Relaxed structures from a DFT study of one V atom on free-standing monolayer h-BN with a 21.8° tilt boundary of pentagons and heptagons, with B-B bonds

They can include metastable forms and reference structures, such as a clean host or a free molecule. Learned potentials proposed many of the starting structures, and made any amorphous part.

A slab (B48N48V, net moment 3 μB), relaxed in r2SCAN+rVV10:
97
Lattice="13.252 0 0 0 19.331 0 0 0 14" pbc="T T F"
N 3.402 9.66 4.921
N 10.029 9.66 4.909
B 10.892 8.555 5.047
B 4.265 10.768 5.044
B 10.892 10.767 5.038
B 4.265 8.555 5.059
N 5.638 8.947 5.102
N 12.265 8.947 5.097
N 5.638 10.375 5.092
N 12.265 10.375 5.091
B 2.008 9.662 5.187
B 8.635 9.661 5.174
N 3.773 7.268 5.306
N 10.4 7.268 5.288
B 0.03 7.981 5.341
B 6.656 7.981 5.338
N 8.066 8.302 5.339
N 1.44 11.023 5.339
N 8.066 11.022 5.328
B 0.03 11.344 5.326
B 6.656 11.344 5.321
N 3.773 12.057 5.276
N 10.4 12.056 5.268
B 8.974 7.143 5.44
N 1.44 8.302 5.353
B 2.348 12.183 5.431
B 8.975 12.182 5.42
N 6.16 6.607 5.549
N 12.788 6.606 5.545
B 2.348 7.143 5.458
N 6.161 12.719 5.518
N 12.788 12.719 5.522
B 4.748 6.263 5.591
B 11.375 6.261 5.574
B 4.748 13.065 5.555
B 11.375 13.064 5.55
N 8.504 5.811 5.734
N 1.879 13.516 5.72
N 8.505 13.515 5.706
B 0.466 5.535 5.805
B 7.093 5.536 5.799
N 1.879 5.81 5.754
B 0.466 13.793 5.775
B 7.093 13.791 5.767
N 4.267 4.95 5.932
N 10.893 4.948 5.904
N 4.268 14.38 5.886
N 10.894 14.378 5.878
B 9.459 14.58 5.948
B 2.831 4.747 6.006
B 9.458 4.746 5.977
B 2.832 14.583 5.961
B 11.843 3.884 6.15
N 6.623 4.197 6.099
N 13.249 4.196 6.096
N 6.625 15.131 6.062
N 13.249 15.131 6.069
B 5.22 15.441 6.129
B 11.844 15.441 6.126
B 5.219 3.889 6.173
N 8.978 3.44 6.334
N 2.354 15.89 6.321
N 8.979 15.886 6.305
N 11.376 2.547 6.445
B 0.926 3.139 6.391
B 7.56 3.144 6.382
N 2.354 3.439 6.372
B 0.927 16.189 6.364
B 7.561 16.183 6.35
N 4.758 16.781 6.434
N 11.377 16.777 6.428
N 4.755 2.55 6.484
B 5.674 1.407 6.64
B 12.285 1.405 6.624
B 9.952 2.415 6.616
B 3.332 16.908 6.599
B 9.953 16.909 6.595
N 7.079 17.535 6.648
B 5.674 17.919 6.613
B 12.288 17.917 6.621
N 0.437 1.793 6.659
N 7.078 1.791 6.672
B 3.333 2.428 6.669
N 0.438 17.53 6.662
N 5.134 19.329 6.747
N 11.74 19.327 6.757
B 1.42 0.808 6.972
B 8.074 0.825 6.987
N 9.47 18.15 7.039
N 2.852 18.164 7.024
B 1.431 18.512 6.972
B 8.074 18.496 6.978
B 3.7 19.324 6.973
B 10.302 19.326 6.988
N 2.853 1.17 7.115
N 9.47 1.171 7.051
V 2.301 0.262 9.091

A slab (B48N48V, net moment 3 μB), relaxed in r2SCAN+rVV10:
97
Lattice="13.252 0 0 0 19.331 0 0 0 14" pbc="T T F"
N 3.406 9.666 5.121
N 10.029 9.666 5.104
B 10.892 8.559 5.228
B 10.892 10.772 5.234
B 4.269 8.559 5.251
N 5.641 8.952 5.302
N 12.266 8.951 5.275
N 5.641 10.38 5.305
N 12.266 10.381 5.278
B 4.269 10.773 5.255
B 2.011 9.666 5.373
B 8.636 9.666 5.374
N 3.777 7.269 5.477
N 10.4 7.271 5.458
B 0.032 7.983 5.507
B 6.658 7.982 5.528
N 1.442 8.304 5.522
N 8.068 8.304 5.531
N 1.442 11.028 5.527
N 8.068 11.027 5.537
B 0.032 11.348 5.514
B 6.658 11.349 5.535
N 3.777 12.062 5.486
N 10.4 12.06 5.471
B 2.351 7.142 5.619
B 8.976 7.143 5.617
B 2.351 12.189 5.628
B 8.976 12.187 5.628
B 11.376 6.262 5.732
N 6.164 6.606 5.724
N 12.789 6.606 5.699
N 6.164 12.725 5.735
N 12.789 12.724 5.711
B 11.376 13.068 5.746
B 4.751 6.259 5.756
B 4.751 13.072 5.767
B 0.469 5.533 5.948
N 1.881 5.807 5.898
N 8.506 5.808 5.904
N 1.881 13.523 5.91
N 8.506 13.521 5.919
B 7.094 5.532 5.97
B 0.469 13.797 5.96
B 7.094 13.798 5.984
B 2.835 4.74 6.146
B 9.459 4.743 6.14
N 4.271 4.944 6.081
N 10.894 4.947 6.057
N 4.271 14.387 6.093
N 10.894 14.382 6.073
N -0.001 4.192 6.236
B 2.835 14.591 6.158
B 9.459 14.587 6.156
N -0.001 15.138 6.249
B 5.22 3.879 6.332
B 11.845 3.889 6.299
N 6.626 4.191 6.269
N 6.626 15.139 6.282
B 11.845 15.441 6.312
B 5.22 15.452 6.344
B 0.937 3.142 6.531
N 2.357 3.433 6.501
N 8.981 3.436 6.507
N 2.357 15.897 6.512
N 8.981 15.894 6.522
B 0.937 16.189 6.542
N 4.758 2.542 6.643
N 11.376 2.553 6.608
B 7.56 3.139 6.561
B 7.56 16.191 6.575
N 11.376 16.777 6.62
N 4.758 16.788 6.652
B 5.668 1.402 6.839
B 12.297 1.441 6.814
N 0.449 1.795 6.828
B 3.329 2.407 6.812
B 9.954 2.418 6.803
B 3.329 16.924 6.821
B 9.954 16.912 6.815
N 0.449 17.537 6.835
B 5.668 17.929 6.844
B 12.297 17.89 6.821
N 7.081 1.788 6.871
N 7.081 17.543 6.88
N 5.124 0.001 6.987
N 11.764 0.001 7.039
B 3.68 0.001 7.223
B 10.297 0.001 7.249
B 1.442 0.824 7.214
B 8.073 0.831 7.211
B 1.442 18.509 7.217
B 8.074 18.501 7.216
N 2.851 1.176 7.28
N 9.478 1.18 7.275
N 2.851 18.158 7.284
N 9.478 18.152 7.284
V 13.022 0.004 8.896

A slab (B48N48V, net moment 1 μB), relaxed in r2SCAN+rVV10:
97
Lattice="13.252 0 0 0 19.331 0 0 0 14" pbc="T T F"
N 3.397 9.649 5.921
N 10.024 9.65 5.917
V 2.325 19.153 5.923
B 4.261 8.543 6.056
B 10.887 8.543 6.054
N 5.634 8.935 6.103
N 12.26 8.935 6.103
N 5.634 10.364 6.103
N 12.26 10.364 6.102
B 4.261 10.755 6.056
B 10.887 10.756 6.052
B 2.005 9.649 6.193
B 8.631 9.65 6.188
N 3.769 7.257 6.303
N 10.395 7.257 6.299
B 0.025 7.97 6.349
B 6.652 7.97 6.346
B 0.025 11.329 6.346
B 6.651 11.329 6.343
N 3.769 12.042 6.3
N 10.395 12.043 6.295
N 1.435 8.291 6.358
N 8.062 8.291 6.354
N 1.435 11.008 6.356
N 8.062 11.009 6.35
B 2.344 7.133 6.461
B 8.97 7.133 6.455
B 2.343 12.165 6.457
B 8.97 12.167 6.45
B 4.745 6.252 6.594
B 11.37 6.252 6.593
N 6.157 6.597 6.557
N 12.782 6.598 6.56
N 6.157 12.703 6.552
N 12.782 12.703 6.555
B 4.745 13.047 6.587
B 11.369 13.048 6.588
B 0.461 5.529 6.825
B 7.09 5.528 6.817
N 1.874 5.805 6.767
N 8.501 5.803 6.757
N 1.873 13.495 6.759
N 8.501 13.498 6.751
B 0.46 13.772 6.817
B 7.089 13.772 6.81
N 4.264 4.941 6.937
N 10.888 4.941 6.934
N 4.264 14.36 6.925
N 10.888 14.359 6.928
B 2.827 4.742 7.013
B 9.454 4.739 7.005
B 2.827 14.557 7
B 9.453 14.562 6.999
N 6.621 4.191 7.123
N 13.243 4.193 7.133
N 6.621 15.111 7.114
N 13.242 15.109 7.124
B 5.218 3.882 7.186
B 11.837 3.879 7.189
B 5.218 15.419 7.17
B 11.836 15.422 7.181
B 0.92 3.139 7.427
B 7.557 3.138 7.411
N 2.347 3.437 7.375
N 8.975 3.434 7.367
N 2.347 15.864 7.355
N 8.974 15.868 7.361
B 0.92 16.163 7.412
B 7.556 16.165 7.402
N 4.757 2.542 7.489
N 11.371 2.542 7.49
N 4.757 16.762 7.463
N 11.369 16.759 7.485
B 3.328 2.415 7.625
B 3.329 16.888 7.575
B 9.945 16.893 7.647
B 5.674 1.401 7.668
B 12.279 1.401 7.682
N 0.428 1.797 7.729
N 7.076 1.785 7.705
B 9.946 2.408 7.652
N 0.427 17.505 7.723
N 7.075 17.518 7.697
B 5.673 17.905 7.655
B 12.275 17.9 7.679
N 5.139 19.318 7.797
N 11.736 19.316 7.809
N 2.838 18.164 7.921
B 1.42 0.803 7.992
B 8.069 0.816 8.02
N 2.842 1.15 8.005
B 1.409 18.505 7.992
B 8.068 18.486 8.017
B 3.7 19.326 7.97
B 10.296 19.316 8.028
N 9.464 1.161 8.083
N 9.463 18.139 8.081

A slab (B48N48V, net moment 3 μB), relaxed in r2SCAN+rVV10:
97
Lattice="13.252 0 0 0 19.331 0 0 0 14" pbc="T T F"
V 11.425 17.627 5.609
N 3.395 9.673 6.22
N 10.021 9.672 6.214
B 4.258 8.565 6.347
B 10.884 8.565 6.346
B 10.884 10.778 6.344
N 5.631 8.957 6.397
N 12.257 8.958 6.394
N 5.631 10.386 6.403
N 12.257 10.387 6.393
B 4.258 10.779 6.356
B 2.001 9.671 6.482
B 8.627 9.672 6.479
N 3.767 7.276 6.576
N 10.392 7.278 6.582
B 0.023 7.99 6.628
B 6.648 7.989 6.629
N 1.432 8.311 6.636
N 8.058 8.311 6.639
N 1.432 11.033 6.643
N 8.058 11.033 6.639
B 0.023 11.354 6.63
B 6.648 11.354 6.635
N 3.766 12.066 6.596
N 10.392 12.066 6.58
B 2.341 7.15 6.728
B 8.967 7.151 6.734
B 2.341 12.192 6.745
B 8.966 12.192 6.732
N 6.154 6.613 6.826
N 12.78 6.615 6.829
N 6.153 12.729 6.84
N 12.78 12.73 6.829
B 4.742 6.267 6.857
B 11.367 6.27 6.864
B 4.741 13.074 6.878
B 11.367 13.072 6.859
N 1.872 5.817 7.016
N 8.497 5.818 7.024
N 1.872 13.524 7.039
N 8.496 13.526 7.023
B 0.46 5.542 7.078
B 7.085 5.54 7.079
B 0.461 13.801 7.086
B 7.084 13.802 7.087
N 4.261 4.952 7.184
N 10.886 4.958 7.197
N 4.26 14.387 7.213
N 10.884 14.388 7.186
B 2.825 4.75 7.256
B 9.451 4.754 7.269
B 2.825 14.589 7.289
B 9.447 14.591 7.259
B 5.211 3.889 7.433
B 11.837 3.896 7.446
N 6.617 4.2 7.375
N 13.243 4.203 7.377
N 6.615 15.142 7.387
N 13.244 15.143 7.38
B 11.839 15.445 7.408
B 5.21 15.451 7.457
N 2.347 3.444 7.613
N 8.971 3.447 7.628
N 8.968 15.899 7.619
N 4.748 2.552 7.739
B 0.926 3.148 7.664
B 7.55 3.148 7.67
N 2.348 15.893 7.658
B 0.93 16.195 7.693
B 7.546 16.197 7.674
N 11.367 16.803 7.686
N 11.372 2.562 7.757
N 4.748 16.788 7.766
B 5.658 1.412 7.935
B 12.283 1.425 7.94
B 3.32 2.421 7.904
B 9.945 2.427 7.922
B 3.322 16.919 7.945
B 9.931 16.929 7.899
B 5.657 17.932 7.946
B 12.306 17.962 7.881
N 0.442 1.799 7.968
N 7.067 1.797 7.973
N 0.451 17.542 8.005
N 7.068 17.547 7.979
N 5.109 0.006 8.078
N 11.732 0.022 8.08
B 3.67 0.006 8.312
B 10.294 0.013 8.314
B 1.437 0.836 8.301
B 8.062 0.837 8.307
B 1.443 18.506 8.329
B 8.062 18.509 8.313
N 2.836 1.182 8.353
N 9.461 1.185 8.367
N 2.842 18.16 8.391
N 9.463 18.16 8.378

A slab (B48N48V, net moment 3 μB), relaxed in r2SCAN+rVV10:
97
Lattice="13.252 0 0 0 19.331 0 0 0 14" pbc="T T F"
N 3.4 9.666 5.936
N 10.027 9.666 5.923
V 0.077 0 6.043
B 4.264 8.559 6.07
B 10.891 8.56 6.067
N 5.637 8.951 6.115
N 12.264 8.951 6.12
N 5.637 10.38 6.115
N 12.264 10.38 6.121
B 4.264 10.772 6.07
B 10.891 10.771 6.068
B 2.009 9.666 6.217
B 8.635 9.666 6.202
N 3.772 7.274 6.322
N 10.399 7.277 6.326
N 3.772 12.058 6.322
N 10.399 12.054 6.329
B 0.029 7.99 6.38
B 6.654 7.987 6.362
N 1.44 8.309 6.387
N 8.064 8.309 6.371
N 1.44 11.022 6.388
N 8.064 11.022 6.372
B 0.029 11.341 6.381
B 6.654 11.344 6.363
B 2.348 7.152 6.49
B 8.973 7.153 6.482
B 2.348 12.18 6.491
B 8.973 12.178 6.484
B 4.747 6.268 6.612
B 11.374 6.28 6.643
N 6.16 6.614 6.574
N 12.786 6.622 6.608
N 6.16 12.717 6.575
N 12.786 12.709 6.61
B 4.747 13.063 6.613
B 11.374 13.051 6.645
B 7.091 5.546 6.84
N 1.879 5.825 6.807
N 8.503 5.825 6.794
N 1.879 13.506 6.808
N 8.503 13.505 6.796
B 7.091 13.785 6.842
B 0.467 5.557 6.883
B 0.467 13.774 6.884
B 2.832 4.76 7.048
N 4.267 4.958 6.958
N 10.891 4.976 7.008
N 4.267 14.373 6.959
N 10.891 14.355 7.01
B 2.832 14.571 7.049
N 6.622 4.207 7.137
B 9.456 4.769 7.06
B 9.456 14.562 7.063
N 6.622 15.124 7.139
B 5.217 3.893 7.199
N 13.249 4.227 7.218
N 13.249 15.104 7.22
B 5.217 15.438 7.2
B 11.844 3.925 7.279
B 11.844 15.406 7.282
B 7.555 3.155 7.426
N 2.354 3.457 7.42
N 8.975 3.461 7.412
N 2.354 15.874 7.421
N 8.975 15.87 7.414
B 7.555 16.176 7.428
N 4.755 2.554 7.497
B 0.935 3.176 7.498
B 0.935 16.154 7.499
N 4.756 16.777 7.497
N 11.374 2.592 7.593
N 11.374 16.739 7.595
B 5.665 1.408 7.664
N 7.074 1.797 7.697
B 3.329 2.421 7.67
B 9.947 2.441 7.69
B 3.329 16.91 7.67
B 9.947 16.89 7.692
N 7.074 17.534 7.698
B 5.665 17.923 7.665
N 5.125 0 7.791
N 11.766 0 7.81
B 12.286 1.465 7.761
N 0.442 1.827 7.814
N 0.442 17.504 7.815
B 12.286 17.866 7.762
B 3.682 0 8.015
B 10.296 0 7.985
B 8.068 0.828 7.986
N 9.469 1.171 8.045
N 9.469 18.16 8.047
B 8.068 18.503 7.987
B 1.446 0.823 8.05
N 2.851 1.17 8.077
N 2.851 18.161 8.077
B 1.446 18.508 8.051

A slab (B48N48V, net moment 1 μB), relaxed in r2SCAN+rVV10:
97
Lattice="13.252 0 0 0 19.331 0 0 0 14" pbc="T T F"
N 10.026 9.643 5.039
N 3.406 9.65 5.096
B 4.274 8.546 5.245
B 10.895 8.546 5.226
N 12.263 10.37 5.224
B 4.263 10.761 5.224
B 10.886 10.755 5.157
N 5.647 8.939 5.289
N 12.269 8.94 5.269
B 8.638 9.649 5.349
N 5.636 10.369 5.276
B 2.015 9.658 5.381
N 10.386 12.04 5.403
N 3.79 7.264 5.523
N 10.409 7.273 5.545
N 1.435 11.011 5.536
N 8.06 11.009 5.498
B 0.024 11.33 5.508
B 6.65 11.338 5.503
N 3.763 12.048 5.465
B 0.038 7.996 5.585
B 6.667 7.978 5.566
N 1.45 8.308 5.582
N 8.076 8.295 5.574
B 2.34 12.172 5.641
B 8.962 12.17 5.583
B 8.987 7.142 5.728
B 2.367 7.157 5.72
N 6.146 12.712 5.704
N 12.776 12.694 5.742
B 4.733 13.06 5.75
B 4.772 6.268 5.845
N 6.183 6.606 5.807
B 11.358 13.026 5.757
B 11.386 6.307 5.933
N 12.802 6.642 5.891
N 8.483 13.495 5.901
N 1.867 13.494 5.971
B 7.072 13.785 5.96
B 7.113 5.543 6.124
N 8.524 5.823 6.104
N 1.906 5.852 6.117
B 0.454 13.754 6.061
N 4.247 14.372 6.098
N 4.301 4.968 6.232
N 10.866 14.308 6.161
B 9.432 14.542 6.207
B 2.814 14.566 6.216
B 0.493 5.609 6.253
N 6.596 15.126 6.261
B 5.19 15.443 6.338
N 6.653 4.203 6.439
B 2.872 4.799 6.38
N 10.905 5.037 6.392
B 5.247 3.897 6.492
B 9.475 4.779 6.452
N 13.232 15.062 6.46
B 11.814 15.324 6.528
N 8.942 15.839 6.598
N 2.334 15.862 6.619
B 7.528 16.171 6.58
N 0.031 4.33 6.746
N 4.723 16.783 6.655
N 4.782 2.56 6.802
B 7.585 3.155 6.785
N 2.409 3.524 6.844
B 11.859 4.061 6.823
B 0.914 16.123 6.769
B 3.294 16.918 6.846
B 5.644 17.92 6.84
B 5.692 1.402 6.943
N 9.003 3.469 6.863
N 7.05 17.532 6.862
N 5.114 -0.002 7.009
N 7.109 1.787 7.022
B 3.361 2.447 7.028
N 11.327 16.594 6.965
B 9.904 16.821 7.011
B 1.004 3.31 7.066
B 3.668 0.003 7.232
N 0.419 17.439 7.188
B 8.045 18.48 7.241
B 8.11 0.814 7.337
B 9.971 2.474 7.303
B 12.226 17.664 7.322
N 2.809 18.177 7.257
N 2.864 1.184 7.398
N 11.379 2.818 7.355
N 9.409 18.083 7.409
B 1.392 18.504 7.355
B 1.451 0.889 7.493
N 9.517 1.144 7.571
N 0.522 2.018 7.552
B 10.284 19.208 7.646
N 11.688 18.925 7.795
B 12.358 1.956 7.902
V 12.964 0.383 8.961

A slab (B48N48V, net moment 1 μB), relaxed in r2SCAN+rVV10:
97
Lattice="13.252 0 0 0 19.331 0 0 0 14" pbc="T T F"
V 2.341 0.021 5.94
N 3.4 9.675 5.921
N 10.026 9.675 5.917
B 4.263 8.568 6.055
B 10.89 8.568 6.052
N 5.637 8.96 6.103
N 12.263 8.96 6.102
N 5.636 10.389 6.103
N 12.263 10.389 6.103
B 4.263 10.781 6.056
B 10.89 10.781 6.053
B 2.007 9.675 6.192
B 8.634 9.675 6.188
N 3.771 7.282 6.3
N 10.398 7.282 6.297
B 0.027 7.995 6.347
B 6.654 7.995 6.345
B 0.027 11.354 6.348
B 6.654 11.354 6.346
N 3.771 12.067 6.302
N 10.398 12.067 6.298
N 1.438 8.316 6.356
N 8.064 8.316 6.352
N 1.438 11.033 6.357
N 8.064 11.033 6.353
B 2.346 7.159 6.457
B 8.973 7.157 6.453
B 2.346 12.19 6.459
B 8.973 12.192 6.454
B 4.747 6.277 6.589
B 11.372 6.276 6.589
N 6.16 6.622 6.554
N 12.785 6.622 6.556
N 6.16 12.727 6.556
N 12.785 12.727 6.558
B 4.747 13.072 6.591
B 11.372 13.072 6.591
B 0.463 5.553 6.818
B 7.092 5.553 6.814
N 1.876 5.829 6.76
N 8.503 5.827 6.754
N 1.876 13.52 6.763
N 8.503 13.522 6.756
B 0.463 13.796 6.821
B 7.092 13.796 6.816
N 4.266 4.965 6.929
N 10.891 4.966 6.931
N 4.266 14.384 6.931
N 10.891 14.383 6.933
B 2.829 4.767 7.002
B 9.456 4.763 7.002
B 2.829 14.582 7.006
B 9.456 14.585 7.004
N 6.624 4.215 7.119
N 13.245 4.216 7.125
N 6.624 15.134 7.122
N 13.245 15.132 7.128
B 5.221 3.906 7.177
B 11.839 3.903 7.183
B 5.221 15.442 7.18
B 11.839 15.445 7.185
B 0.922 3.162 7.415
B 7.559 3.162 7.408
N 2.35 3.46 7.359
N 8.977 3.458 7.365
N 2.35 15.889 7.362
N 8.977 15.891 7.367
B 0.922 16.187 7.418
B 7.559 16.187 7.41
N 4.76 2.564 7.475
N 11.372 2.566 7.486
N 4.76 16.784 7.478
N 11.372 16.783 7.488
B 3.331 2.438 7.591
B 9.948 2.432 7.649
B 3.331 16.91 7.598
B 5.677 1.423 7.663
B 12.279 1.425 7.678
N 0.429 1.821 7.723
N 7.078 1.809 7.703
B 9.948 16.917 7.651
N 0.43 17.528 7.725
N 7.078 17.54 7.705
B 5.677 17.925 7.665
B 12.279 17.924 7.679
N 5.143 0.009 7.801
N 11.739 0.009 7.808
N 2.842 1.165 7.949
B 3.705 0.008 7.973
B 10.299 0.009 8.027
B 1.415 0.823 7.99
B 8.071 0.84 8.02
N 2.843 18.183 7.957
B 1.416 18.525 7.991
B 8.071 18.509 8.021
N 9.467 1.186 8.082
N 9.467 18.163 8.083

A slab (B48N48V, net moment 3 μB), relaxed in r2SCAN+rVV10:
97
Lattice="13.252 0 0 0 19.331 0 0 0 14" pbc="T T F"
V 0.81 0.479 5.85
N 3.406 9.66 5.943
N 10.031 9.66 5.938
B 4.269 8.554 6.075
B 10.895 8.553 6.068
N 5.642 8.946 6.124
N 12.268 8.946 6.116
N 5.642 10.375 6.121
N 12.268 10.375 6.115
B 4.269 10.768 6.071
B 10.894 10.766 6.068
B 2.012 9.661 6.201
B 8.637 9.66 6.203
N 3.778 7.265 6.309
N 10.403 7.265 6.303
B 0.034 7.979 6.348
B 0.033 11.343 6.346
N 3.777 12.057 6.298
N 10.402 12.054 6.302
B 6.659 7.978 6.356
N 1.443 8.299 6.358
N 8.069 8.299 6.362
N 1.443 11.022 6.354
N 8.069 11.021 6.36
B 6.659 11.344 6.352
B 2.351 12.184 6.446
N 12.791 6.602 6.547
B 2.352 7.139 6.454
B 8.978 7.14 6.457
B 8.977 12.181 6.455
N 6.164 12.719 6.547
N 12.79 12.719 6.544
B 4.753 6.257 6.59
B 11.378 6.257 6.583
N 6.165 6.603 6.557
B 4.752 13.067 6.575
B 11.377 13.063 6.581
N 1.883 5.803 6.74
N 8.508 5.806 6.749
N 1.882 13.52 6.725
N 8.507 13.514 6.743
B 0.471 5.531 6.794
B 7.096 5.53 6.808
B 0.469 13.794 6.787
B 7.095 13.792 6.799
N 4.272 4.942 6.921
N 10.897 4.943 6.916
N 4.271 14.384 6.895
N 10.896 14.376 6.912
B 2.837 4.739 6.989
B 9.461 4.742 6.992
B 2.835 14.589 6.959
B 9.46 14.579 6.986
N 0.001 4.188 7.086
N 6.627 4.191 7.106
N -0.001 15.134 7.08
N 6.627 15.132 7.092
B 5.222 15.446 7.146
B 5.222 3.879 7.171
B 11.846 3.881 7.159
B 11.846 15.439 7.155
N 2.356 15.899 7.303
N 8.981 15.885 7.347
B 0.941 3.143 7.366
B 7.561 3.138 7.4
N 2.359 3.432 7.353
N 8.982 3.437 7.355
B 0.934 16.191 7.359
B 7.56 16.185 7.388
N 4.761 16.784 7.447
N 4.76 2.543 7.484
N 11.38 2.547 7.476
N 11.379 16.774 7.468
B 9.952 2.414 7.646
B 3.333 16.922 7.6
B 9.953 16.907 7.639
B 5.67 17.924 7.649
B 12.288 17.91 7.649
B 5.672 1.401 7.668
B 12.275 1.401 7.651
N 0.452 1.776 7.652
N 7.08 1.788 7.7
B 3.335 2.41 7.668
N 0.444 17.537 7.659
N 7.079 17.536 7.688
N 5.128 -0.002 7.802
N 11.741 19.325 7.807
B 3.689 -0.001 8.043
B 8.072 0.825 8.025
N 2.856 18.16 8.046
B 1.45 18.515 7.976
B 8.072 18.496 8.021
B 10.298 19.324 8.033
B 1.458 0.814 8.075
N 2.861 1.18 8.15
N 9.471 1.172 8.088
N 9.47 18.148 8.084
